Relaxed crystal structures

Mn3(SeO3)4 (P21/c), relaxed in r2SCAN+U:
{"group": "P2_1/c", "cell": {"a": 9.507, "b": 6.085, "c": 9.001, "beta": 112.23}, "sites": [["Mn", "2d", 0.5, 0, 0.5], ["Mn", "4e", 0.2427, 0.5154, 0.2369], ["Se", "4e", 0.1166, 0.0395, 0.3502], ["Se", "4e", 0.6214, 0.0315, 0.8849], ["O", "4e", 0.2773, 0.0571, 0.5394], ["O", "4e", 0.1709, 0.223, 0.2383], ["O", "4e", 0.9762, 0.1661, 0.3837], ["O", "4e", 0.7693, 0.0908, 0.0575], ["O", "4e", 0.6556, 0.192, 0.7419], ["O", "4e", 0.4744, 0.185, 0.8979]]}
